Relaxed structures: Pnma CaZrO3(001) on P42/mnm SnO2(100)

1 cell of CaZrO3(001) on 3 of SnO2(100), with [100] along [01-1]; the film is strained by +1.8% and −2.7% in the plane and +0.4% along its normal. The learned potential PET-MAD placed the film on the substrate, for up to three pairs of terminations. DFT then relaxed up to 6 Å on each side of the interface, with the rest of the substrate held and the rest of the film rigid, and the same atoms of each slab alone.

The interface (14 Ca, 90 O, 24 Sn and 14 Zr atoms), relaxed in r2SCAN+rVV10:
142
Lattice="3.2048 4.7519 0 -6.4097 4.7519 0 0 0 51.2" pbc="T T F"
O -0.001 1.725 6.541
O -3.206 6.477 6.541
O -0.001 6.477 6.541
Sn -1.603 2.321 7.576
Sn -4.808 7.073 7.576
Sn -1.603 7.073 7.576
O -3.205 3.425 8.435
O 0 3.425 8.435
O -3.205 8.177 8.435
O -4.809 5.725 9.093
O -1.604 5.725 9.093
O 1.601 5.725 9.093
Sn -0.001 0.005 9.977
Sn -3.206 4.757 9.977
Sn -0.001 4.757 9.977
O -4.809 3.822 10.885
O -1.604 3.822 10.885
O 1.601 3.822 10.885
O 0 1.451 11.437
O -3.205 6.203 11.437
O 0 6.203 11.437
Sn -1.602 2.376 12.349
Sn 1.602 2.376 12.349
Sn -1.602 7.128 12.349
O -3.205 3.299 13.273
O 0 3.3 13.273
O -3.205 8.052 13.273
O -4.807 5.676 13.802
O -1.602 5.676 13.802
O 1.602 5.676 13.802
Sn 0 0 14.725
Sn -3.205 4.752 14.725
Sn 0 4.752 14.725
O -4.807 3.828 15.649
O -1.602 3.828 15.649
O 1.602 3.828 15.649
O 0 1.452 16.178
O -3.205 6.204 16.178
O 0 6.204 16.178
Sn -1.602 2.376 17.101
Sn 1.602 2.376 17.101
Sn -1.602 7.128 17.101
O -3.205 3.299 18.025
O 0 3.3 18.025
O -3.205 8.052 18.025
O -4.807 5.676 18.554
O -1.602 5.676 18.554
O 1.602 5.676 18.554
Sn 0 0 19.477
Sn -3.205 4.752 19.477
Sn 0 4.752 19.477
O -4.807 3.823 20.386
O -1.607 3.815 20.373
O 1.605 3.828 20.395
O 0.006 1.445 20.938
O -3.219 6.194 20.946
O 0.007 6.178 20.957
Sn -1.592 2.373 21.842
Sn -1.601 7.136 21.831
Sn 1.587 2.394 21.867
O -3.184 3.315 22.735
O -0.034 3.387 22.7
O -3.197 8.067 22.739
O -1.625 5.725 23.307
O 1.681 5.728 23.379
O -4.845 5.756 23.372
Sn -3.217 4.776 24.173
Sn 0.022 4.804 24.191
Sn -3.196 9.39 24.273
O 1.436 3.53 24.966
O -4.698 3.805 25.082
O -1.634 4.051 25.292
O 0.041 6.15 25.719
O -0.267 0.407 26.225
O -3.225 6.277 26.203
Ca -1.414 2.275 26.851
Zr 1.904 3.272 26.965
Zr -1.42 5.579 26.953
Ca -4.65 4.503 27.202
O 0.143 4.057 27.541
O -2.549 4.245 28.101
O -4.999 6.453 28.322
O -1.116 6.808 28.552
O -3.429 8.676 28.615
O -1.534 1.733 29.188
Ca -3.111 6.591 29.746
Zr 0.235 0.852 29.802
Zr -2.95 3.171 29.808
Ca 0.401 4.533 29.812
O -4.422 4.547 30.377
O -1.626 4.343 30.901
O 0.782 2.509 30.958
O 2.441 4.871 31.499
O -0.02 6.719 31.488
O -2.824 6.948 31.997
Ca -1.183 2.227 32.53
Zr 1.846 3.184 32.601
Zr -1.359 5.561 32.601
Ca -4.74 4.143 32.671
O 0.105 4.174 33.204
O -2.697 4.4 33.711
O -5.157 6.248 33.703
O -1.095 6.777 34.288
O -3.558 8.625 34.298
O -1.496 1.798 34.796
Ca -3.138 6.519 35.33
Zr 0.243 0.808 35.4
Zr -2.961 3.184 35.399
Ca 0.418 4.602 35.47
O -4.427 4.57 36.002
O 0.837 2.495 36.502
O -1.624 4.344 36.511
O 2.441 4.871 37.096
O -0.02 6.719 37.085
O -2.824 6.948 37.594
Ca -1.183 2.227 38.126
Zr 1.846 3.184 38.198
Zr -1.359 5.561 38.197
Ca -4.74 4.143 38.267
O 0.105 4.174 38.8
O -2.697 4.4 39.308
O -5.157 6.248 39.3
O -1.104 6.814 39.855
O -3.52 8.631 39.871
O -1.496 1.802 40.406
Ca -3.142 6.503 40.882
Zr 0.224 0.782 41.019
Zr -2.988 3.151 41.027
Ca 0.427 4.62 41.029
O -4.402 4.61 41.638
O 1.002 2.535 41.959
O -1.635 4.481 41.979
O -0.151 6.72 42.642
O 2.479 4.793 42.672
Zr 1.621 3.025 43.77
Zr -1.479 5.304 43.771
O -2.829 6.989 43.802
Ca -4.763 4.247 43.871
Ca -1.548 1.785 44.086
O 0.351 4.583 44.426
O 0.721 1.527 44.617
O -2.607 3.956 44.594

The strained slab of Pnma CaZrO3(001) alone (14 Ca, 42 O and 14 Zr atoms), relaxed in r2SCAN+rVV10:
70
Lattice="3.2048 4.7519 0 -6.4097 4.7519 0 0 0 32" pbc="T T F"
O 2.961 4.87 6.78
O -0.125 7.2 6.805
O -3.086 6.568 6.97
Ca -4.385 4.619 7.317
Ca -1.169 2.159 7.531
Zr 2.057 3.376 7.624
O 0.103 4.174 7.592
Zr -1.254 5.851 7.624
O -5.208 6.371 8.731
O -2.568 4.444 8.762
O -1.104 6.696 9.409
O -3.727 8.623 9.433
O -1.537 1.789 9.758
Zr 0.247 0.866 10.383
Zr -2.951 3.25 10.374
Ca -3.163 6.532 10.361
Ca 0.411 4.654 10.519
O -4.445 4.595 10.987
O 0.789 2.527 11.523
O -1.626 4.344 11.539
O 2.429 4.907 12.101
O -0.032 6.755 12.09
O -2.836 6.985 12.599
Ca -1.195 2.263 13.131
Zr 1.834 3.221 13.203
Zr -1.371 5.597 13.202
Ca -4.752 4.179 13.272
O 0.094 4.21 13.805
O -2.709 4.437 14.313
O -5.169 6.285 14.305
O -1.107 6.814 14.889
O -3.57 8.661 14.9
O -1.508 1.835 15.398
Ca -3.15 6.555 15.931
Zr 0.231 0.844 16.001
Zr -2.973 3.221 16
Ca 0.407 4.639 16.071
O -4.439 4.607 16.604
O 0.825 2.531 17.104
O -1.636 4.381 17.112
O 2.429 4.907 17.697
O -0.032 6.755 17.686
O -2.836 6.985 18.195
Ca -1.195 2.263 18.728
Zr 1.834 3.221 18.799
Zr -1.371 5.597 18.799
Ca -4.752 4.179 18.869
O 0.094 4.21 19.402
O -2.709 4.437 19.909
O -5.169 6.285 19.901
O -1.116 6.85 20.456
O -3.532 8.668 20.472
O -1.508 1.839 21.007
Ca -3.154 6.539 21.484
Zr 0.212 0.818 21.621
Zr -3 3.188 21.629
Ca 0.415 4.656 21.631
O -4.413 4.647 22.239
O 0.99 2.572 22.561
O -1.647 4.518 22.581
O -0.162 6.756 23.243
O 2.467 4.83 23.273
Zr 1.609 3.062 24.372
Zr -1.491 5.341 24.372
O -2.841 7.026 24.403
Ca -4.775 4.283 24.473
Ca -1.559 1.822 24.687
O 0.339 4.62 25.028
O 0.709 1.564 25.218
O -2.619 3.993 25.195
